Relaxed crystal structures

CuGaSi2As4 (I-42m), relaxed in r2SCAN:
{"group": "I-42m", "cell": {"a": 5.49, "c": 11.173}, "sites": [["Cu", "2a", 0, 0, 0], ["Ga", "2b", 0, 0, 0.5], ["Si", "4d", 0, 0.5, 0.25], ["As", "8i", 0.242, 0.242, 0.1239]]}

CuZn3GaS5 (C2221), relaxed in r2SCAN:
{"group": "C222_1", "cell": {"a": 26.643, "b": 5.365, "c": 5.363}, "sites": [["Cu", "4a", 0.3491, 0, 0], ["Ga", "4a", 0.1501, 0, 0], ["Zn", "4a", 0.5513, 0, 0], ["Zn", "4a", 0.7501, 0, 0], ["Zn", "4a", 0.9496, 0, 0], ["S", "4b", 0, 0.2534, 0.25], ["S", "8c", 0.1018, 0.7503, 0.2512], ["S", "8c", 0.1991, 0.2484, 0.248]]}
